Relaxed structures from a DFT study of the Si vacancy at the Frank partial of interstitial type in Si (Fd-3m)

They can include metastable forms and reference structures, such as a clean host or a free molecule. Learned potentials proposed many of the starting structures, and made any amorphous part.

The defect in the dipole's cell (Si623), relaxed in r2SCAN:
623
Lattice="20.0514 -20.3168 -0.0005 20.2121 20.3168 -0.0013 0 0 15.3992" pbc="T T T"
Si 25.359 -12.379 0.021
Si 18.639 -9.778 0.017
Si 14.116 -9.178 0.002
Si 20.89 -9.018 0.038
Si 14.135 -6.783 0.04
Si 32.329 -3.709 0.038
Si 25.562 6.784 0.029
Si 18.794 9.026 0.042
Si 21.045 9.77 0.016
Si 14.333 12.418 0.032
Si 16.605 12.996 0.016
Si 25.384 -10.031 0.057
Si 27.671 -9.488 0.1
Si 27.685 -7.095 0.115
Si 20.923 -6.664 0.076
Si 29.956 -6.496 0.123
Si 23.205 -5.967 0.096
Si 16.369 -5.905 0.065
Si 23.255 -3.589 0.133
Si 16.384 -3.523 0.115
Si 11.8 -2.817 0.119
Si 18.663 -2.739 0.124
Si 21.038 2.752 0.121
Si 27.902 2.836 0.091
Si 23.318 3.531 0.106
Si 16.449 3.607 0.137
Si 23.328 5.911 0.058
Si 16.491 5.985 0.099
Si 9.774 6.569 0.131
Si 18.77 6.673 0.076
Si 12.038 7.153 0.118
Si 12.036 9.538 0.101
Si 14.319 10.071 0.062
Si 30.006 -4.077 0.169
Si 25.544 -2.871 0.158
Si 18.715 -0.366 0.187
Si 20.993 0.379 0.183
Si 14.162 2.897 0.166
Si 9.754 4.169 0.176
Si 25.539 -0.45 0.258
Si 14.173 0.473 0.277
Si 11.912 -0.296 0.426
Si 27.804 0.34 0.371
Si 31.931 1.427 1.16
Si 8.296 -1.339 1.478
Si 6.008 -1.137 1.607
Si 19.696 -19.156 1.745
Si 5.938 1.125 1.661
Si 37.74 1.942 1.739
Si 3.825 1.955 1.746
Si 22.088 18.347 1.742
Si 17.554 -16.034 1.835
Si 6.386 -4.771 1.842
Si 8.503 -3.637 1.839
Si 35.793 -1.841 1.818
Si 31.292 3.624 1.78
Si 33.326 4.824 1.826
Si 22.13 16.006 1.843
Si 19.943 19.154 1.774
Si 24.111 -16.062 1.873
Si 19.743 -15.218 1.856
Si 13.093 -13.182 1.874
Si 26.44 -13.246 1.944
Si 19.744 -12.887 1.896
Si 15.269 -12.234 1.889
Si 21.981 -12.146 1.919
Si 15.279 -9.878 1.925
Si 10.811 -9.586 1.885
Si 17.502 -9.023 1.945
Si 10.857 -7.204 1.885
Si 33.338 -4.714 1.916
Si 35.598 -4.162 1.911
Si 6.356 4.743 1.9
Si 28.843 7.196 1.868
Si 22.193 9.031 1.944
Si 28.89 9.578 1.881
Si 24.422 9.887 1.919
Si 17.701 12.165 1.928
Si 24.43 12.245 1.887
Si 19.939 12.883 1.9
Si 26.615 13.219 1.864
Si 19.936 15.213 1.86
Si 28.742 -10.426 2.027
Si 22.013 -9.809 1.958
Si 24.291 -9.169 1.983
Si 31.006 -7.469 2.035
Si 24.325 -6.801 2.015
Si 17.523 -6.66 1.986
Si 26.611 -6.166 2.04
Si 12.978 -6.039 1.968
Si 19.784 -5.883 2.003
Si 12.968 -3.6 2.034
Si 19.82 -3.518 2.044
Si 15.229 -2.739 2.047
Si 33.846 -0.601 2.015
Si 24.477 2.75 2.037
Si 19.883 3.531 2.042
Si 26.739 3.609 2.015
Si 19.913 5.896 2.003
Si 26.719 6.044 1.956
Si 13.104 6.214 2.046
Si 22.176 6.669 1.98
Si 15.384 6.834 2.02
Si 8.691 7.508 2.039
Si 15.406 9.2 1.988
Si 17.681 9.827 1.963
Si 10.955 10.463 2.027
Si 13.255 13.275 1.955
Si 26.669 -3.75 2.071
Si 28.956 -3.069 2.109
Si 22.109 -2.784 2.059
Si 22.141 -0.407 2.114
Si 17.572 0.422 2.119
Si 17.594 2.8 2.064
Si 10.788 3.16 2.136
Si 13.067 3.804 2.081
Si 15.304 -0.341 2.175
Si 24.413 0.354 2.161
Si 28.96 -0.598 2.319
Si 10.872 0.72 2.428
Si 31.095 0.214 3.099
Si 8.819 -0.066 3.341
Si 34.605 1.523 3.356
Si 5.03 -1.927 3.554
Si 7.141 1.597 3.581
Si 34.476 3.93 3.63
Si 20.719 -18.348 3.678
Si 16.398 -15.349 3.749
Si 32.57 -1.538 3.71
Si 2.874 -1.16 3.661
Si 36.921 -1.174 3.715
Si 36.832 1.127 3.695
Si 2.813 1.154 3.666
Si 30.022 4.11 3.737
Si 18.986 18.32 3.718
Si 20.823 -16.007 3.778
Si 23.04 -15.265 3.8
Si 16.396 -12.996 3.799
Si 23.074 -12.949 3.84
Si 18.613 -12.147 3.823
Si 11.952 -10.243 3.815
Si 14.115 -9.175 3.85
Si 9.707 -6.547 3.8
Si 5.181 -4.218 3.758
Si 9.726 -4.154 3.787
Si 32.279 -3.836 3.819
Si 7.438 3.883 3.822
Si 29.998 6.514 3.767
Si 32.117 7.708 3.791
Si 25.579 9.177 3.846
Si 27.741 10.24 3.806
Si 21.049 12.112 3.83
Si 27.785 12.606 3.792
Si 23.263 12.918 3.81
Si 16.612 12.98 3.846
Si 23.225 15.24 3.773
Si 16.642 15.299 3.809
Si 18.874 15.99 3.793
Si 25.355 -12.386 3.869
Si 25.377 -10.04 3.905
Si 18.635 -9.793 3.863
Si 27.662 -9.502 3.948
Si 20.887 -9.026 3.885
Si 14.134 -6.781 3.89
Si 20.922 -6.669 3.923
Si 23.205 -5.97 3.942
Si 16.369 -5.904 3.913
Si 27.925 2.829 3.94
Si 23.327 5.912 3.908
Si 16.49 5.985 3.948
Si 18.77 6.674 3.925
Si 25.562 6.785 3.879
Si 18.794 9.026 3.89
Si 12.035 9.537 3.949
Si 21.044 9.771 3.866
Si 14.32 10.067 3.912
Si 14.337 12.413 3.88
Si 27.667 -7.115 3.962
Si 29.931 -6.521 3.971
Si 29.961 -4.112 4.006
Si 23.257 -3.592 3.978
Si 16.384 -3.522 3.964
Si 25.55 -2.88 4.002
Si 11.798 -2.816 3.969
Si 18.664 -2.739 3.972
Si 18.715 -0.366 4.035
Si 20.994 0.379 4.029
Si 21.038 2.752 3.969
Si 14.161 2.897 4.016
Si 23.318 3.532 3.953
Si 16.449 3.607 3.986
Si 9.752 4.169 4.026
Si 9.773 6.568 3.979
Si 12.037 7.152 3.966
Si 25.585 -0.461 4.091
Si 14.171 0.473 4.128
Si 27.868 0.321 4.207
Si 11.908 -0.295 4.278
Si 31.493 1.362 5.213
Si 8.295 -1.336 5.33
Si 33.769 1.123 5.447
Si 6.006 -1.137 5.458
Si 5.934 1.125 5.508
Si 19.738 -19.154 5.616
Si 35.857 -1.953 5.621
Si 3.821 1.954 5.593
Si 37.803 1.971 5.628
Si 33.351 4.682 5.601
Si 22.1 18.347 5.608
Si 19.957 19.153 5.64
Si 24.11 -16.063 5.723
Si 17.547 -16.01 5.682
Si 19.742 -15.212 5.703
Si 13.107 -13.284 5.669
Si 19.747 -12.882 5.745
Si 15.263 -12.26 5.723
Si 10.807 -9.581 5.734
Si 10.855 -7.201 5.735
Si 6.386 -4.77 5.692
Si 35.637 -4.249 5.749
Si 8.503 -3.635 5.69
Si 33.743 -1.124 5.663
Si 31.213 3.629 5.666
Si 28.85 7.187 5.706
Si 28.891 9.573 5.723
Si 24.43 12.244 5.738
Si 26.614 13.22 5.712
Si 19.943 15.204 5.724
Si 22.134 16.005 5.696
Si 26.437 -13.249 5.794
Si 21.982 -12.148 5.768
Si 15.275 -9.897 5.764
Si 22.008 -9.813 5.808
Si 24.284 -9.18 5.831
Si 17.5 -9.031 5.79
Si 17.521 -6.666 5.832
Si 12.978 -6.038 5.817
Si 33.339 -4.715 5.758
Si 6.355 4.74 5.751
Si 26.721 6.044 5.803
Si 22.176 6.67 5.83
Si 22.192 9.032 5.794
Si 15.405 9.198 5.839
Si 17.68 9.828 5.812
Si 24.421 9.887 5.769
Si 17.702 12.166 5.775
Si 19.942 12.877 5.758
Si 13.251 13.274 5.802
Si 28.738 -10.432 5.877
Si 31 -7.477 5.883
Si 24.311 -6.816 5.865
Si 26.591 -6.194 5.891
Si 19.784 -5.885 5.851
Si 26.636 -3.787 5.922
Si 12.967 -3.599 5.883
Si 19.82 -3.519 5.891
Si 22.111 -2.786 5.905
Si 15.229 -2.739 5.896
Si 17.594 2.801 5.913
Si 24.481 2.75 5.879
Si 19.883 3.532 5.89
Si 26.743 3.609 5.856
Si 13.065 3.804 5.931
Si 19.912 5.896 5.853
Si 13.102 6.214 5.895
Si 15.383 6.833 5.871
Si 8.689 7.503 5.889
Si 10.952 10.457 5.876
Si 28.915 -3.135 5.969
Si 22.151 -0.408 5.951
Si 15.305 -0.341 6.023
Si 17.573 0.423 5.968
Si 24.43 0.353 5.989
Si 10.786 3.16 5.986
Si 28.837 -0.695 6.229
Si 10.864 0.72 6.281
Si 30.901 0.086 7.078
Si 8.807 -0.061 7.196
Si 5.039 -1.929 7.411
Si 7.118 1.596 7.441
Si 34.693 1.936 7.404
Si 20.749 -18.347 7.548
Si 2.886 -1.159 7.522
Si 36.846 -1.158 7.55
Si 2.837 1.153 7.529
Si 36.828 1.153 7.548
Si 20.819 -16.005 7.628
Si 16.465 -15.235 7.613
Si 11.964 -10.269 7.641
Si 5.184 -4.22 7.611
Si 9.725 -4.154 7.638
Si 32.521 -1.591 7.55
Si 29.97 4.15 7.604
Si 34.514 4.222 7.575
Si 29.991 6.538 7.625
Si 32.14 7.67 7.603
Si 27.785 12.605 7.64
Si 23.228 15.239 7.626
Si 18.866 16.005 7.643
Si 18.933 18.346 7.564
Si 23.037 -15.267 7.651
Si 23.071 -12.953 7.692
Si 16.429 -12.915 7.653
Si 25.351 -12.392 7.719
Si 18.641 -12.105 7.674
Si 18.649 -9.764 7.714
Si 14.118 -9.184 7.691
Si 20.896 -9.012 7.736
Si 14.136 -6.787 7.734
Si 9.707 -6.546 7.65
Si 32.247 -3.881 7.686
Si 7.434 3.88 7.674
Si 25.563 6.786 7.726
Si 18.793 9.027 7.74
Si 25.579 9.178 7.695
Si 21.045 9.769 7.719
Si 27.743 10.238 7.651
Si 21.051 12.108 7.686
Si 14.333 12.41 7.73
Si 23.264 12.918 7.661
Si 16.615 12.958 7.705
Si 16.65 15.269 7.674
Si 25.368 -10.049 7.755
Si 27.652 -9.518 7.799
Si 27.651 -7.136 7.813
Si 20.924 -6.66 7.774
Si 29.913 -6.553 7.823
Si 23.203 -5.969 7.793
Si 16.371 -5.907 7.761
Si 23.25 -3.593 7.83
Si 16.386 -3.524 7.812
Si 11.799 -2.816 7.819
Si 18.666 -2.74 7.821
Si 21.04 2.752 7.816
Si 27.897 2.824 7.794
Si 23.319 3.531 7.799
Si 16.449 3.609 7.837
Si 23.328 5.912 7.756
Si 16.49 5.987 7.8
Si 9.769 6.565 7.83
Si 18.77 6.675 7.775
Si 12.034 7.149 7.817
Si 12.033 9.533 7.8
Si 14.317 10.065 7.762
Si 29.934 -4.158 7.864
Si 25.537 -2.884 7.855
Si 18.721 -0.366 7.88
Si 21.002 0.378 7.873
Si 14.162 2.897 7.865
Si 9.748 4.166 7.877
Si 25.531 -0.461 7.955
Si 14.172 0.474 7.975
Si 11.909 -0.295 8.126
Si 27.788 0.309 8.078
Si 31.398 1.356 9.085
Si 8.294 -1.337 9.184
Si 6.006 -1.137 9.317
Si 33.679 1.154 9.291
Si 5.917 1.124 9.38
Si 19.745 -19.15 9.477
Si 17.556 -15.995 9.539
Si 13.079 -13.216 9.549
Si 6.385 -4.773 9.545
Si 8.502 -3.636 9.541
Si 35.836 -1.947 9.474
Si 33.73 -1.101 9.47
Si 3.798 1.951 9.477
Si 37.817 1.981 9.479
Si 31.19 3.642 9.507
Si 33.304 4.778 9.508
Si 22.133 16.007 9.546
Si 22.084 18.348 9.454
Si 19.937 19.156 9.483
Si 24.103 -16.066 9.577
Si 19.75 -15.207 9.56
Si 26.433 -13.251 9.645
Si 19.75 -12.876 9.598
Si 15.262 -12.24 9.58
Si 21.984 -12.147 9.62
Si 15.273 -9.883 9.619
Si 10.819 -9.601 9.571
Si 17.501 -9.024 9.643
Si 10.861 -7.215 9.577
Si 33.33 -4.73 9.615
Si 35.624 -4.246 9.59
Si 6.349 4.739 9.601
Si 28.842 7.204 9.56
Si 22.193 9.031 9.646
Si 28.889 9.582 9.575
Si 24.422 9.887 9.62
Si 17.703 12.157 9.634
Si 24.43 12.245 9.59
Si 19.939 12.883 9.607
Si 26.616 13.216 9.565
Si 19.94 15.214 9.571
Si 28.735 -10.436 9.729
Si 22.008 -9.811 9.659
Si 24.282 -9.182 9.683
Si 30.997 -7.485 9.737
Si 24.306 -6.818 9.717
Si 17.521 -6.661 9.684
Si 26.585 -6.2 9.741
Si 12.98 -6.044 9.664
Si 19.783 -5.883 9.703
Si 12.97 -3.603 9.731
Si 19.818 -3.519 9.743
Si 15.23 -2.741 9.745
Si 24.469 2.75 9.732
Si 19.884 3.533 9.74
Si 26.727 3.609 9.709
Si 19.913 5.898 9.703
Si 26.719 6.045 9.652
Si 13.103 6.215 9.746
Si 22.177 6.669 9.68
Si 15.382 6.838 9.723
Si 8.686 7.5 9.741
Si 15.403 9.206 9.694
Si 17.682 9.823 9.667
Si 10.949 10.451 9.729
Si 13.249 13.264 9.659
Si 26.624 -3.794 9.773
Si 28.9 -3.152 9.82
Si 22.107 -2.786 9.759
Si 22.133 -0.409 9.811
Si 17.576 0.422 9.814
Si 17.595 2.8 9.762
Si 10.788 3.16 9.836
Si 13.067 3.805 9.781
Si 15.306 -0.342 9.87
Si 24.401 0.354 9.856
Si 28.803 -0.715 10.074
Si 10.874 0.72 10.128
Si 30.856 0.074 10.939
Si 8.822 -0.063 11.042
Si 34.655 1.962 11.231
Si 5.022 -1.927 11.262
Si 7.144 1.598 11.283
Si 20.672 -18.351 11.449
Si 32.519 -1.566 11.392
Si 2.865 -1.157 11.374
Si 36.831 -1.14 11.396
Si 2.778 1.155 11.409
Si 36.79 1.172 11.383
Si 29.958 4.164 11.448
Si 34.505 4.244 11.431
Si 18.917 18.358 11.413
Si 20.812 -16.009 11.487
Si 23.033 -15.269 11.505
Si 16.462 -15.228 11.468
Si 23.068 -12.954 11.545
Si 16.429 -12.909 11.505
Si 18.64 -12.102 11.527
Si 11.957 -10.246 11.508
Si 14.117 -9.176 11.548
Si 9.713 -6.555 11.495
Si 5.178 -4.218 11.461
Si 9.73 -4.16 11.484
Si 32.253 -3.859 11.536
Si 7.438 3.884 11.522
Si 29.985 6.552 11.477
Si 32.122 7.705 11.481
Si 25.581 9.177 11.545
Si 27.746 10.237 11.507
Si 21.048 12.114 11.536
Si 27.788 12.603 11.492
Si 23.261 12.921 11.513
Si 23.221 15.243 11.48
Si 16.645 15.28 11.517
Si 18.859 16.016 11.489
Si 25.349 -12.392 11.572
Si 25.369 -10.047 11.607
Si 18.649 -9.762 11.566
Si 20.897 -9.01 11.587
Si 14.136 -6.782 11.588
Si 20.925 -6.659 11.626
Si 23.204 -5.967 11.646
Si 16.37 -5.904 11.613
Si 27.894 2.827 11.64
Si 23.328 5.911 11.607
Si 16.491 5.986 11.648
Si 18.77 6.676 11.628
Si 25.563 6.786 11.577
Si 18.793 9.029 11.596
Si 21.044 9.772 11.569
Si 14.316 10.079 11.62
Si 14.329 12.429 11.596
Si 16.612 12.968 11.556
Si 27.654 -9.514 11.65
Si 27.654 -7.13 11.664
Si 29.917 -6.545 11.675
Si 29.94 -4.148 11.716
Si 23.251 -3.591 11.683
Si 16.385 -3.522 11.664
Si 25.539 -2.88 11.708
Si 11.801 -2.819 11.667
Si 18.664 -2.739 11.673
Si 18.713 -0.366 11.734
Si 20.99 0.379 11.729
Si 21.036 2.752 11.669
Si 14.163 2.897 11.714
Si 23.315 3.532 11.653
Si 16.45 3.607 11.685
Si 9.752 4.169 11.727
Si 9.772 6.568 11.681
Si 12.037 7.152 11.668
Si 12.035 9.537 11.652
Si 25.53 -0.458 11.81
Si 14.176 0.472 11.825
Si 27.793 0.311 11.933
Si 11.914 -0.297 11.975
Si 31.374 1.351 12.896
Si 8.301 -1.341 13.026
Si 33.651 1.205 13.131
Si 6.013 -1.138 13.157
Si 5.944 1.124 13.213
Si 35.822 -1.923 13.324
Si 33.724 -1.051 13.328
Si 3.832 1.955 13.303
Si 31.18 3.637 13.34
Si 22.063 18.357 13.307
Si 19.91 19.166 13.341
Si 19.6 -19.143 13.377
Si 24.112 -16.061 13.425
Si 17.527 -16.016 13.396
Si 19.73 -15.221 13.414
Si 13.078 -13.224 13.408
Si 15.258 -12.245 13.434
Si 10.811 -9.586 13.433
Si 10.858 -7.205 13.434
Si 6.387 -4.772 13.391
Si 35.629 -4.224 13.434
Si 8.507 -3.64 13.387
Si 37.612 1.96 13.415
Si 33.297 4.765 13.368
Si 28.847 7.195 13.423
Si 28.892 9.577 13.433
Si 24.432 12.244 13.437
Si 26.616 13.218 13.412
Si 19.925 15.224 13.425
Si 22.119 16.014 13.398
Si 26.439 -13.246 13.495
Si 19.739 -12.886 13.451
Si 21.976 -12.15 13.472
Si 15.272 -9.886 13.473
Si 22.008 -9.812 13.51
Si 24.285 -9.177 13.534
Si 17.499 -9.025 13.494
Si 17.52 -6.662 13.535
Si 12.979 -6.04 13.517
Si 33.333 -4.661 13.49
Si 6.357 4.744 13.451
Si 26.719 6.046 13.504
Si 22.177 6.668 13.53
Si 22.194 9.03 13.494
Si 15.405 9.2 13.54
Si 17.679 9.835 13.52
Si 24.423 9.886 13.469
Si 17.696 12.176 13.49
Si 19.934 12.891 13.458
Si 13.248 13.314 13.523
Si 28.742 -10.425 13.58
Si 31.006 -7.469 13.588
Si 24.314 -6.812 13.568
Si 26.596 -6.185 13.592
Si 19.783 -5.883 13.554
Si 26.642 -3.776 13.626
Si 12.969 -3.601 13.583
Si 19.818 -3.518 13.594
Si 22.107 -2.784 13.61
Si 15.229 -2.739 13.596
Si 17.594 2.8 13.613
Si 24.471 2.751 13.584
Si 19.883 3.531 13.592
Si 26.731 3.612 13.559
Si 13.068 3.804 13.63
Si 19.913 5.895 13.553
Si 13.104 6.214 13.595
Si 15.384 6.835 13.571
Si 8.692 7.509 13.591
Si 10.957 10.464 13.58
Si 28.925 -3.126 13.673
Si 22.132 -0.407 13.662
Si 15.306 -0.342 13.723
Si 17.573 0.422 13.669
Si 24.4 0.356 13.708
Si 10.788 3.159 13.685
Si 28.845 -0.686 13.938
Si 10.874 0.719 13.977
Si 30.911 0.128 14.806
Si 8.821 -0.068 14.89
Si 5.035 -1.929 15.102
Si 7.144 1.597 15.132
Si 20.731 -18.35 15.241
Si 2.881 -1.16 15.209
Si 2.823 1.152 15.22
Si 20.823 -16.008 15.329
Si 16.424 -15.287 15.326
Si 9.709 -6.548 15.349
Si 5.182 -4.22 15.307
Si 9.728 -4.156 15.336
Si 36.794 -1.127 15.264
Si 36.461 1.164 15.335
Si 34.151 1.855 15.31
Si 29.989 4.125 15.316
Si 34.447 4.163 15.302
Si 29.992 6.523 15.339
Si 32.123 7.698 15.34
Si 27.786 12.606 15.342
Si 23.224 15.242 15.321
Si 18.844 16.029 15.345
Si 18.891 18.374 15.269
Si 23.041 -15.261 15.351
Si 16.401 -12.951 15.359
Si 23.077 -12.946 15.392
Si 18.619 -12.126 15.377
Si 11.954 -10.251 15.36
Si 32.668 -1.369 15.383
Si 7.44 3.883 15.372
Si 25.58 9.177 15.396
Si 27.743 10.24 15.358
Si 21.05 12.11 15.379
Si 23.263 12.92 15.358
Si 16.622 15.32 15.388
